Relaxed structures: Fm-3m Cu(110) on Fddd Sc2S3(001)

4 cells of Cu(110) on 1 of Sc2S3(001), with [1-11] along [110]; the film is strained by +3.5% and +2.8% in the plane and −1.8% along its normal. The learned potential PET-MAD placed the film on the substrate, for up to three pairs of terminations. DFT then relaxed up to 6 Å on each side of the interface, with the rest of the substrate held and the rest of the film rigid, and the same atoms of each slab alone.

The interface (40 Cu, 24 S and 16 Sc atoms), relaxed in r2SCAN+rVV10:
80
Lattice="6.3706 0 0 2.0897 6.0181 0 0 0 46.08" pbc="T T F"
S 2.259 1.589 6.668
S 6.2 4.431 6.664
Sc 4.229 3.014 6.928
Sc 3.185 0.003 8.44
Sc 7.413 3.011 8.404
S 5.282 1.504 8.533
S 3.172 4.516 8.534
S 2.132 1.573 10.268
S 6.33 4.447 10.269
Sc 4.229 3.01 10.384
Sc 1.045 3.009 12.146
S 5.3 1.571 12.204
S 3.16 4.447 12.204
Sc 0 0 13.938
S 2.082 1.552 13.991
Sc 4.23 3.009 14.044
S 6.379 4.466 13.991
S 5.363 1.483 15.777
Sc 1.045 3.009 15.836
S 3.097 4.535 15.777
Sc 0 0 17.659
S 2.052 1.526 17.718
S 6.408 4.492 17.718
Sc 3.185 0 19.451
S 5.334 1.457 19.504
S 3.126 4.561 19.504
Sc 1.045 3.009 19.557
Sc 0 0 21.349
S 2.115 1.438 21.291
S 6.345 4.58 21.291
Sc 3.188 0.001 23.114
S 5.321 1.415 23.223
S 3.202 4.534 23.201
S 2.117 1.538 24.91
Sc 4.295 3.003 24.936
S 6.297 4.572 25.031
Sc 2.085 5.94 25.01
Sc 3.091 0.159 26.67
S 5.331 1.386 26.808
S 3.309 4.429 26.803
Cu 6.909 1.557 28.537
Cu 2.616 3.034 28.544
Cu 4.796 4.437 28.666
Cu 6.959 5.977 28.663
Cu 2.669 0.765 29.636
Cu 4.788 2.226 29.809
Cu 6.914 3.758 29.765
Cu 2.685 5.266 29.808
Cu 0.58 1.482 30.973
Cu 2.693 2.985 30.976
Cu 4.817 4.489 31.039
Cu 6.923 5.985 31.039
Cu 2.714 0.728 32.213
Cu 4.832 2.225 32.252
Cu 6.959 3.716 32.252
Cu 2.695 5.237 32.252
Cu 0.598 1.469 33.453
Cu 2.713 2.974 33.454
Cu 4.829 4.485 33.47
Cu 6.937 5.985 33.471
Cu 2.726 0.72 34.702
Cu 4.841 2.224 34.702
Cu 6.956 3.729 34.702
Cu 2.701 5.233 34.702
Cu 0.6 1.473 35.921
Cu 2.715 2.978 35.921
Cu 4.83 4.482 35.921
Cu 6.945 5.987 35.921
Cu 2.73 0.723 37.124
Cu 4.845 2.228 37.124
Cu 6.96 3.732 37.124
Cu 2.705 5.237 37.124
Cu 0.6 1.472 38.424
Cu 2.715 2.977 38.424
Cu 4.83 4.481 38.424
Cu 6.945 5.986 38.424
Cu 2.726 0.719 39.5
Cu 4.841 2.224 39.5
Cu 6.956 3.728 39.5
Cu 2.701 5.233 39.5

The slab of Fddd Sc2S3(001) alone (24 S and 16 Sc atoms), relaxed in r2SCAN+rVV10:
40
Lattice="6.3706 0 0 2.0897 6.0181 0 0 0 33.6" pbc="T T F"
S 2.259 1.589 6.721
S 6.2 4.431 6.717
Sc 4.229 3.014 6.982
Sc 3.185 0.003 8.493
Sc 7.413 3.011 8.457
S 5.282 1.504 8.586
S 3.172 4.516 8.587
S 2.132 1.573 10.321
S 6.33 4.447 10.322
Sc 4.229 3.01 10.437
Sc 1.045 3.009 12.199
S 5.3 1.571 12.258
S 3.16 4.447 12.258
Sc 0 0 13.991
S 2.082 1.552 14.044
S 6.379 4.466 14.044
Sc 4.23 3.009 14.097
S 5.363 1.483 15.831
S 3.097 4.535 15.831
Sc 1.045 3.009 15.889
Sc 0 0 17.712
S 2.052 1.526 17.771
S 6.408 4.492 17.771
Sc 3.185 0 19.504
S 5.334 1.457 19.557
Sc 1.045 3.009 19.61
S 3.126 4.561 19.557
S 2.115 1.438 21.344
S 6.345 4.58 21.344
Sc 0 0 21.403
Sc 5.275 6.017 23.163
S 5.286 1.436 23.279
S 3.177 4.58 23.279
S 2.127 1.507 25.012
S 6.329 4.509 25.015
Sc 4.231 3.009 25.109
Sc 8.458 6.015 25.144
Sc 3.184 0.001 26.619
S 5.152 1.418 26.883
S 3.305 4.596 26.881

The strained slab of Fm-3m Cu(110) alone (40 Cu atoms), relaxed in r2SCAN+rVV10:
40
Lattice="6.3706 0 0 2.0897 6.0181 0 0 0 24" pbc="T T F"
Cu 0.644 1.44 6.59
Cu 2.76 2.945 6.59
Cu 4.875 4.449 6.59
Cu 6.99 5.954 6.59
Cu 2.773 0.688 7.663
Cu 4.888 2.192 7.663
Cu 7.003 3.697 7.663
Cu 2.747 5.202 7.663
Cu 0.644 1.44 8.965
Cu 2.759 2.945 8.965
Cu 4.874 4.449 8.965
Cu 6.99 5.954 8.965
Cu 2.771 0.687 10.161
Cu 4.886 2.191 10.161
Cu 7.001 3.696 10.161
Cu 2.746 5.2 10.161
Cu 0.643 1.439 11.389
Cu 2.758 2.943 11.389
Cu 4.873 4.448 11.389
Cu 6.988 5.952 11.389
Cu 2.771 0.687 12.612
Cu 4.885 2.191 12.612
Cu 7.001 3.696 12.612
Cu 2.745 5.2 12.612
Cu 0.644 1.44 13.832
Cu 2.76 2.945 13.832
Cu 4.875 4.449 13.832
Cu 6.99 5.954 13.832
Cu 2.775 0.69 15.034
Cu 4.89 2.194 15.034
Cu 7.005 3.699 15.034
Cu 2.749 5.203 15.034
Cu 0.644 1.439 16.335
Cu 2.759 2.944 16.335
Cu 4.875 4.448 16.335
Cu 6.99 5.953 16.335
Cu 2.771 0.686 17.41
Cu 4.886 2.191 17.41
Cu 7.001 3.695 17.41
Cu 2.745 5.2 17.41
